Relaxed structures from a DFT study of GaN (P63mc); wurtzite structure, under a constant hydrostatic tension of 2 GPa, in tension along [2-1-10]

They can include metastable forms, forms that only their symmetry keeps from distorting, and reference structures, such as a clean host or a free molecule. Many lattices were held, and may come from another functional.

The crystal (GaN), relaxed in r2SCAN with its tensile strain held at 1% and its other strains free, under a hydrostatic tension of 2 GPa:
{"group": "Cmc2_1", "cell": {"a": 3.231, "b": 5.523, "c": 5.202}, "sites": [["Ga", "4a", 0, 0.3329, 0.5002], ["N", "4a", 0, 0.3322, 0.1228]]}

The crystal (GaN), relaxed in r2SCAN with its tensile strain held at 2.5% and its other strains free, under a hydrostatic tension of 2 GPa:
{"group": "Cmc2_1", "cell": {"a": 3.279, "b": 5.496, "c": 5.19}, "sites": [["Ga", "4a", 0, 0.3324, 0.5008], ["N", "4a", 0, 0.3302, 0.1222]]}

The crystal (GaN), relaxed in r2SCAN with its tensile strain held at 5% and its other strains free, under a hydrostatic tension of 2 GPa:
{"group": "Cmc2_1", "cell": {"a": 3.359, "b": 5.45, "c": 5.168}, "sites": [["Ga", "4a", 0, 0.3321, 0.5016], ["N", "4a", 0, 0.3268, 0.1214]]}

The crystal (GaN), relaxed in r2SCAN with its tensile strain held at 7.5% and its other strains free, under a hydrostatic tension of 2 GPa:
{"group": "Cmc2_1", "cell": {"a": 3.439, "b": 5.406, "c": 5.145}, "sites": [["Ga", "4a", 0, 0.332, 0.5025], ["N", "4a", 0, 0.3233, 0.1205]]}

The crystal (GaN), relaxed in r2SCAN with its tensile strain held at 10% and its other strains free, under a hydrostatic tension of 2 GPa:
{"group": "Cmc2_1", "cell": {"a": 3.519, "b": 5.362, "c": 5.122}, "sites": [["Ga", "4a", 0, 0.3314, 0.9968], ["N", "4a", 0, 0.3203, 0.3802]]}

The crystal (GaN), relaxed in r2SCAN with its tensile strain held at 12.5% and its other strains free, under a hydrostatic tension of 2 GPa:
{"group": "Cmc2_1", "cell": {"a": 3.599, "b": 5.316, "c": 5.104}, "sites": [["Ga", "4a", 0, 0.3319, 0.9965], ["N", "4a", 0, 0.3166, 0.3805]]}

The crystal (GaN), relaxed in r2SCAN with its tensile strain held at 15% and its other strains free, under a hydrostatic tension of 2 GPa:
{"group": "Cmc2_1", "cell": {"a": 3.679, "b": 5.265, "c": 5.08}, "sites": [["Ga", "4a", 0, 0.3319, 0.5039], ["N", "4a", 0, 0.3133, 0.1191]]}

The crystal (GaN), relaxed in r2SCAN with its tensile strain held at 17.5% and its other strains free, under a hydrostatic tension of 2 GPa:
{"group": "Cmc2_1", "cell": {"a": 3.759, "b": 5.216, "c": 5.061}, "sites": [["Ga", "4a", 0, 0.3315, 0.5043], ["N", "4a", 0, 0.3101, 0.1187]]}

The crystal (GaN), relaxed in r2SCAN with its tensile strain held at 20% and its other strains free, under a hydrostatic tension of 2 GPa:
{"group": "Cmc2_1", "cell": {"a": 3.839, "b": 5.162, "c": 5.036}, "sites": [["Ga", "4a", 0, 0.3315, 0.5046], ["N", "4a", 0, 0.3067, 0.1184]]}

The crystal (GaN), relaxed in r2SCAN with its tensile strain held at 22.5% and its other strains free, under a hydrostatic tension of 2 GPa:
{"group": "Cmc2_1", "cell": {"a": 3.919, "b": 5.108, "c": 5.015}, "sites": [["Ga", "4a", 0, 0.3323, 0.5049], ["N", "4a", 0, 0.3024, 0.1181]]}

The crystal (GaN), relaxed in r2SCAN with its tensile strain held at 30% and its other strains free, under a hydrostatic tension of 2 GPa:
{"group": "Cmc2_1", "cell": {"a": 4.158, "b": 4.821, "c": 4.946}, "sites": [["Ga", "4a", 0, 0.3253, 0.506], ["N", "4a", 0, 0.2877, 0.117]]}

The crystal (GaN), relaxed in r2SCAN with its tensile strain held at 27.5% and its other strains free, under a hydrostatic tension of 2 GPa:
{"group": "Cmc2_1", "cell": {"a": 4.078, "b": 4.954, "c": 4.969}, "sites": [["Ga", "4a", 0, 0.3294, 0.5054], ["N", "4a", 0, 0.2943, 0.1176]]}

The crystal (GaN), relaxed in r2SCAN with its tensile strain held at 25% and its other strains free, under a hydrostatic tension of 2 GPa:
{"group": "Cmc2_1", "cell": {"a": 3.998, "b": 5.041, "c": 4.994}, "sites": [["Ga", "4a", 0, 0.3311, 0.995], ["N", "4a", 0, 0.2992, 0.382]]}

The crystal (GaN), relaxed in PBEsol with its tensile strain held at 1% and its other strains free, under a hydrostatic tension of 2 GPa:
{"group": "Cmc2_1", "cell": {"a": 3.229, "b": 5.52, "c": 5.201}, "sites": [["Ga", "4a", 0, 0.333, 0.5002], ["N", "4a", 0, 0.332, 0.1228]]}

The crystal (GaN), relaxed in PBEsol with its tensile strain held at 2.5% and its other strains free, under a hydrostatic tension of 2 GPa:
{"group": "Cmc2_1", "cell": {"a": 3.277, "b": 5.494, "c": 5.188}, "sites": [["Ga", "4a", 0, 0.3326, 0.9992], ["N", "4a", 0, 0.33, 0.3778]]}

The crystal (GaN), relaxed in PBEsol with its tensile strain held at 5% and its other strains free, under a hydrostatic tension of 2 GPa:
{"group": "Cmc2_1", "cell": {"a": 3.357, "b": 5.447, "c": 5.168}, "sites": [["Ga", "4a", 0, 0.332, 0.9983], ["N", "4a", 0, 0.3267, 0.3787]]}

The crystal (GaN), relaxed in PBEsol with its tensile strain held at 7.5% and its other strains free, under a hydrostatic tension of 2 GPa:
{"group": "Cmc2_1", "cell": {"a": 3.437, "b": 5.403, "c": 5.144}, "sites": [["Ga", "4a", 0, 0.1686, 0.0025], ["N", "4a", 0, 0.1765, 0.6205]]}

The crystal (GaN), relaxed in PBEsol with its tensile strain held at 10% and its other strains free, under a hydrostatic tension of 2 GPa:
{"group": "Cmc2_1", "cell": {"a": 3.517, "b": 5.356, "c": 5.123}, "sites": [["Ga", "4a", 0, 0.3318, 0.5031], ["N", "4a", 0, 0.3195, 0.1199]]}

The crystal (GaN), relaxed in PBEsol with its tensile strain held at 12.5% and its other strains free, under a hydrostatic tension of 2 GPa:
{"group": "Cmc2_1", "cell": {"a": 3.597, "b": 5.309, "c": 5.1}, "sites": [["Ga", "4a", 0, 0.3318, 0.5037], ["N", "4a", 0, 0.3162, 0.1193]]}

The crystal (GaN), relaxed in PBEsol with its tensile strain held at 15% and its other strains free, under a hydrostatic tension of 2 GPa:
{"group": "Cmc2_1", "cell": {"a": 3.677, "b": 5.259, "c": 5.078}, "sites": [["Ga", "4a", 0, 0.3317, 0.5041], ["N", "4a", 0, 0.3127, 0.1189]]}

The crystal (GaN), relaxed in PBEsol with its tensile strain held at 17.5% and its other strains free, under a hydrostatic tension of 2 GPa:
{"group": "Cmc2_1", "cell": {"a": 3.757, "b": 5.209, "c": 5.056}, "sites": [["Ga", "4a", 0, 0.3317, 0.9954], ["N", "4a", 0, 0.3091, 0.3816]]}

The crystal (GaN), relaxed in PBEsol with its tensile strain held at 20% and its other strains free, under a hydrostatic tension of 2 GPa:
{"group": "Cmc2_1", "cell": {"a": 3.837, "b": 5.153, "c": 5.031}, "sites": [["Ga", "4a", 0, 0.1685, 0.0049], ["N", "4a", 0, 0.1945, 0.6181]]}

The crystal (GaN), relaxed in PBEsol with its tensile strain held at 22.5% and its other strains free, under a hydrostatic tension of 2 GPa:
{"group": "Cmc2_1", "cell": {"a": 3.917, "b": 5.095, "c": 5.009}, "sites": [["Ga", "4a", 0, 0.1687, 0.0053], ["N", "4a", 0, 0.1984, 0.6177]]}

The crystal (GaN), relaxed in PBEsol with its tensile strain held at 25% and its other strains free, under a hydrostatic tension of 2 GPa:
{"group": "Cmc2_1", "cell": {"a": 3.996, "b": 5.018, "c": 4.983}, "sites": [["Ga", "4a", 0, 0.3299, 0.5057], ["N", "4a", 0, 0.2973, 0.1173]]}

The crystal (GaN), relaxed in PBEsol with its tensile strain held at 28.75% and its other strains free, under a hydrostatic tension of 2 GPa:
{"group": "Cmc2_1", "cell": {"a": 4.116, "b": 4.866, "c": 4.95}, "sites": [["Ga", "4a", 0, 0.174, 0.0063], ["N", "4a", 0, 0.2102, 0.6167]]}

The crystal (GaN), relaxed in PBEsol with its tensile strain held at 27.5% and its other strains free, under a hydrostatic tension of 2 GPa:
{"group": "Cmc2_1", "cell": {"a": 4.076, "b": 4.909, "c": 4.956}, "sites": [["Ga", "4a", 0, 0.3268, 0.5064], ["N", "4a", 0, 0.2917, 0.1166]]}

The crystal (GaN), relaxed in PBEsol with its tensile strain held at 26.35% and its other strains free, under a hydrostatic tension of 2 GPa:
{"group": "Cmc2_1", "cell": {"a": 4.04, "b": 4.963, "c": 4.968}, "sites": [["Ga", "4a", 0, 0.3284, 0.5061], ["N", "4a", 0, 0.2945, 0.1169]]}

The crystal (GaN), relaxed in RPBE with its tensile strain held at 1% and its other strains free, under a hydrostatic tension of 2 GPa:
{"group": "Cmc2_1", "cell": {"a": 3.292, "b": 5.628, "c": 5.3}, "sites": [["Ga", "4a", 0, 0.3331, 0.5003], ["N", "4a", 0, 0.3321, 0.1227]]}

The crystal (GaN), relaxed in RPBE with its tensile strain held at 2.5% and its other strains free, under a hydrostatic tension of 2 GPa:
{"group": "Cmc2_1", "cell": {"a": 3.34, "b": 5.604, "c": 5.289}, "sites": [["Ga", "4a", 0, 0.3328, 0.5008], ["N", "4a", 0, 0.3303, 0.1222]]}

The crystal (GaN), relaxed in RPBE with its tensile strain held at 5% and its other strains free, under a hydrostatic tension of 2 GPa:
{"group": "Cmc2_1", "cell": {"a": 3.422, "b": 5.565, "c": 5.272}, "sites": [["Ga", "4a", 0, 0.3325, 0.9985], ["N", "4a", 0, 0.3273, 0.3785]]}

The crystal (GaN), relaxed in RPBE with its tensile strain held at 7.5% and its other strains free, under a hydrostatic tension of 2 GPa:
{"group": "Cmc2_1", "cell": {"a": 3.503, "b": 5.527, "c": 5.248}, "sites": [["Ga", "4a", 0, 0.3329, 0.5021], ["N", "4a", 0, 0.3241, 0.1209]]}

The crystal (GaN), relaxed in RPBE with its tensile strain held at 10% and its other strains free, under a hydrostatic tension of 2 GPa:
{"group": "Cmc2_1", "cell": {"a": 3.585, "b": 5.486, "c": 5.228}, "sites": [["Ga", "4a", 0, 0.3328, 0.9974], ["N", "4a", 0, 0.3212, 0.3796]]}

The crystal (GaN), relaxed in RPBE with its tensile strain held at 12.5% and its other strains free, under a hydrostatic tension of 2 GPa:
{"group": "Cmc2_1", "cell": {"a": 3.666, "b": 5.447, "c": 5.206}, "sites": [["Ga", "4a", 0, 0.3331, 0.503], ["N", "4a", 0, 0.3183, 0.12]]}

The crystal (GaN), relaxed in RPBE with its tensile strain held at 15% and its other strains free, under a hydrostatic tension of 2 GPa:
{"group": "Cmc2_1", "cell": {"a": 3.748, "b": 5.401, "c": 5.194}, "sites": [["Ga", "4a", 0, 0.3337, 0.503], ["N", "4a", 0, 0.3153, 0.12]]}

The crystal (GaN), relaxed in RPBE with its tensile strain held at 17.5% and its other strains free, under a hydrostatic tension of 2 GPa:
{"group": "Cmc2_1", "cell": {"a": 3.829, "b": 5.36, "c": 5.178}, "sites": [["Ga", "4a", 0, 0.3346, 0.503], ["N", "4a", 0, 0.3123, 0.12]]}

The crystal (GaN), relaxed in RPBE with its tensile strain held at 20% and its other strains free, under a hydrostatic tension of 2 GPa:
{"group": "Cmc2_1", "cell": {"a": 3.911, "b": 5.321, "c": 5.162}, "sites": [["Ga", "4a", 0, 0.3351, 0.5029], ["N", "4a", 0, 0.3097, 0.1201]]}

The crystal (GaN), relaxed in RPBE with its tensile strain held at 22.5% and its other strains free, under a hydrostatic tension of 2 GPa:
{"group": "Cmc2_1", "cell": {"a": 3.992, "b": 5.279, "c": 5.147}, "sites": [["Ga", "4a", 0, 0.3356, 0.9971], ["N", "4a", 0, 0.3071, 0.3799]]}

The crystal (GaN), relaxed in RPBE with its tensile strain held at 27.5% and its other strains free, under a hydrostatic tension of 2 GPa:
{"group": "Cmc2_1", "cell": {"a": 4.155, "b": 5.18, "c": 5.123}, "sites": [["Ga", "4a", 0, 0.3367, 0.9977], ["N", "4a", 0, 0.3013, 0.3793]]}

The crystal (GaN), relaxed in RPBE with its tensile strain held at 30% and its other strains free, under a hydrostatic tension of 2 GPa:
{"group": "Cmc2_1", "cell": {"a": 4.237, "b": 5.123, "c": 5.115}, "sites": [["Ga", "4a", 0, 0.337, 0.5019], ["N", "4a", 0, 0.2981, 0.1211]]}

The crystal (GaN), relaxed in RPBE with its tensile strain held at 32.5% and its other strains free, under a hydrostatic tension of 2 GPa:
{"group": "Cmc2_1", "cell": {"a": 4.318, "b": 5.059, "c": 5.109}, "sites": [["Ga", "4a", 0, 0.337, 0.5014], ["N", "4a", 0, 0.2948, 0.1216]]}

The crystal (GaN), relaxed in RPBE with its tensile strain held at 25% and its other strains free, under a hydrostatic tension of 2 GPa:
{"group": "Cmc2_1", "cell": {"a": 4.074, "b": 5.231, "c": 5.134}, "sites": [["Ga", "4a", 0, 0.3362, 0.5026], ["N", "4a", 0, 0.3042, 0.1204]]}
